Relaxed structures from a DFT study of one Na atom on free-standing monolayer 1H-WSe2 with a vacancy of one W and all its six Se neighbours

They can include metastable forms and reference structures, such as a clean host or a free molecule. Learned potentials proposed many of the starting structures, and made any amorphous part.

A slab (NaSe48W26, net moment 1 μB), relaxed in r2SCAN+rVV10:
75
Lattice="14.8463 8.5715 0 -14.8463 8.5715 0 0 0 17" pbc="T T F"
Se -1.571 4.741 6.813
Se 1.57 4.742 6.809
Se 8.185 4.726 6.843
Se -9.955 7.561 6.809
Se 6.586 7.592 6.848
Se 9.936 7.584 6.791
Se -4.979 10.48 6.849
Se -3.311 13.386 6.791
Se 3.319 13.414 6.813
Se -2.903 1.69 6.913
Se 2.878 1.662 6.919
Se -8.185 4.725 6.854
Se -4.854 4.671 6.867
Se 4.846 4.662 6.87
Se -6.601 7.59 6.856
Se -3.278 7.63 6.854
Se 3.272 7.633 6.856
Se -0.001 7.694 6.855
Se -8.387 10.439 6.87
Se 8.371 10.445 6.869
Se 4.968 10.491 6.854
Se -1.615 10.6 6.869
Se 1.618 10.605 6.867
Se 0.012 13.785 6.913
W -4.752 2.749 8.508
W 4.742 2.739 8.517
W -1.291 2.97 8.515
W 1.296 2.976 8.514
W -9.862 5.694 8.515
W -6.531 5.669 8.514
W -3.242 5.693 8.511
W 3.237 5.694 8.509
W 6.531 5.674 8.505
W 9.88 5.705 8.492
W -0.001 5.757 8.515
W -11.621 8.207 8.515
W 11.609 8.248 8.484
W -8.298 8.529 8.509
W 8.29 8.525 8.499
W -4.949 8.569 8.51
W -1.649 8.649 8.511
W 4.946 8.574 8.509
W 1.643 8.654 8.514
W -6.668 11.392 8.505
W 6.665 11.392 8.511
W -3.319 11.489 8.499
W 3.308 11.49 8.511
W 0.004 11.655 8.508
W -1.9 14.502 8.484
W 1.926 14.541 8.515
Na 0.022 0.012 10.034
Se 2.857 1.65 10.123
Se 11.975 10.226 10.111
Se 8.377 10.434 10.149
Se -1.623 10.61 10.15
Se -0.003 13.831 10.112
Se -4.851 4.668 10.157
Se -1.58 4.741 10.206
Se 1.579 4.745 10.209
Se 4.853 4.67 10.152
Se 8.197 4.733 10.153
Se -9.949 7.567 10.209
Se -6.599 7.594 10.166
Se -3.279 7.632 10.167
Se 3.276 7.633 10.166
Se 6.596 7.593 10.161
Se 9.955 7.576 10.189
Se -0.002 7.698 10.174
Se -8.377 10.44 10.152
Se -4.973 10.488 10.162
Se 4.969 10.488 10.167
Se 1.617 10.609 10.157
Se 6.665 13.293 10.173
Se -3.308 13.406 10.189
Se 3.315 13.405 10.206

A slab (NaSe48W26, net moment 1 μB), relaxed in r2SCAN+rVV10:
75
Lattice="14.8463 8.5715 0 -14.8463 8.5715 0 0 0 17" pbc="T T F"
Se -8.185 4.726 6.844
Se -1.572 4.745 6.808
Se 1.569 4.744 6.813
Se -9.936 7.583 6.791
Se 9.951 7.56 6.808
Se -3.324 13.412 6.813
Se 3.311 13.385 6.791
Se -2.879 1.662 6.917
Se 2.902 1.692 6.912
Se -4.848 4.662 6.872
Se 4.852 4.672 6.869
Se 8.181 4.725 6.856
Se -6.587 7.592 6.851
Se -3.274 7.634 6.858
Se 3.276 7.632 6.856
Se 6.598 7.589 6.858
Se -0.001 7.696 6.856
Se -8.373 10.445 6.87
Se 8.385 10.439 6.872
Se -4.971 10.49 6.856
Se 4.978 10.48 6.851
Se -1.62 10.605 6.869
Se 1.614 10.6 6.87
Se -0.014 13.784 6.911
W -4.742 2.738 8.517
W 4.75 2.749 8.508
W -1.297 2.979 8.513
W 1.29 2.973 8.513
W -9.88 5.704 8.493
W -6.532 5.673 8.507
W -3.238 5.694 8.51
W 3.24 5.694 8.513
W 6.529 5.668 8.516
W 9.858 5.693 8.516
W -0.001 5.759 8.516
W -11.611 8.246 8.482
W 11.618 8.206 8.513
W -8.291 8.525 8.501
W 8.296 8.529 8.51
W -4.948 8.573 8.513
W 1.647 8.65 8.513
W 4.947 8.57 8.512
W -1.644 8.655 8.516
W -6.668 11.392 8.513
W 6.667 11.392 8.507
W -3.311 11.489 8.513
W 3.318 11.489 8.501
W -0.006 11.655 8.508
W -1.93 14.539 8.513
W 1.899 14.504 8.481
Na -0.023 0.013 10.036
Se -2.856 1.649 10.121
Se 2.867 1.654 10.11
Se 0.001 13.833 10.11
Se -8.198 4.733 10.155
Se -4.853 4.668 10.153
Se -1.579 4.745 10.209
Se 1.578 4.742 10.206
Se 4.849 4.668 10.159
Se 8.18 4.722 10.176
Se -9.959 7.576 10.188
Se -6.598 7.593 10.164
Se -3.278 7.632 10.168
Se 3.278 7.633 10.169
Se 6.598 7.594 10.168
Se 9.948 7.567 10.209
Se 0 7.698 10.176
Se -8.379 10.433 10.152
Se 8.377 10.44 10.153
Se -4.972 10.488 10.169
Se 4.972 10.489 10.164
Se -1.618 10.61 10.159
Se 1.621 10.611 10.152
Se -3.317 13.405 10.206
Se 3.306 13.408 10.188

A slab (Se48W26), relaxed in r2SCAN+rVV10:
74
Lattice="14.8463 8.5715 0 -14.8463 8.5715 0 0 0 17" pbc="T T F"
Se -8.188 4.755 6.838
Se -1.598 4.767 6.798
Se 1.593 4.768 6.794
Se 8.196 4.763 6.843
Se -9.95 7.591 6.796
Se -6.606 7.628 6.844
Se 6.592 7.627 6.842
Se 9.942 7.612 6.798
Se -3.285 7.662 6.842
Se -0.003 7.705 6.843
Se 3.277 7.662 6.843
Se -4.973 10.515 6.843
Se 4.961 10.519 6.843
Se -3.309 13.42 6.795
Se 3.321 13.435 6.796
Se -2.942 1.725 6.921
Se 2.903 1.698 6.917
Se -4.869 4.713 6.854
Se 4.86 4.704 6.858
Se -8.37 10.473 6.854
Se 8.353 10.473 6.854
Se -1.62 10.623 6.858
Se 1.615 10.625 6.854
Se 0.004 13.821 6.916
W -4.793 2.794 8.5
W 4.772 2.781 8.5
W -1.348 3.007 8.5
W 1.345 3.012 8.5
W -9.86 5.72 8.5
W -6.542 5.708 8.5
W -3.247 5.728 8.5
W 3.238 5.726 8.5
W 6.537 5.71 8.5
W 9.881 5.735 8.5
W -0.003 5.759 8.5
W -11.606 8.222 8.5
W 11.592 8.276 8.5
W -8.299 8.564 8.5
W -4.953 8.6 8.5
W 4.946 8.602 8.5
W 8.286 8.56 8.5
W -1.653 8.668 8.5
W 1.644 8.672 8.5
W -6.664 11.425 8.5
W 6.656 11.424 8.5
W -3.317 11.516 8.5
W 3.304 11.518 8.5
W 0.001 11.661 8.5
W -1.911 14.514 8.5
W 1.946 14.553 8.5
Se -2.942 1.725 10.079
Se 2.903 1.699 10.083
Se -4.869 4.713 10.145
Se 4.86 4.704 10.142
Se -8.37 10.473 10.146
Se 8.354 10.473 10.145
Se -1.62 10.622 10.142
Se 1.615 10.625 10.146
Se 0.004 13.821 10.084
Se -8.188 4.755 10.161
Se -1.598 4.767 10.202
Se 1.593 4.768 10.206
Se 8.196 4.763 10.156
Se -9.95 7.591 10.204
Se -6.606 7.628 10.156
Se 6.592 7.627 10.158
Se 9.942 7.612 10.202
Se -3.285 7.662 10.158
Se -0.003 7.705 10.157
Se 3.277 7.662 10.156
Se -4.973 10.515 10.157
Se 4.961 10.519 10.156
Se -3.309 13.42 10.205
Se 3.321 13.434 10.204
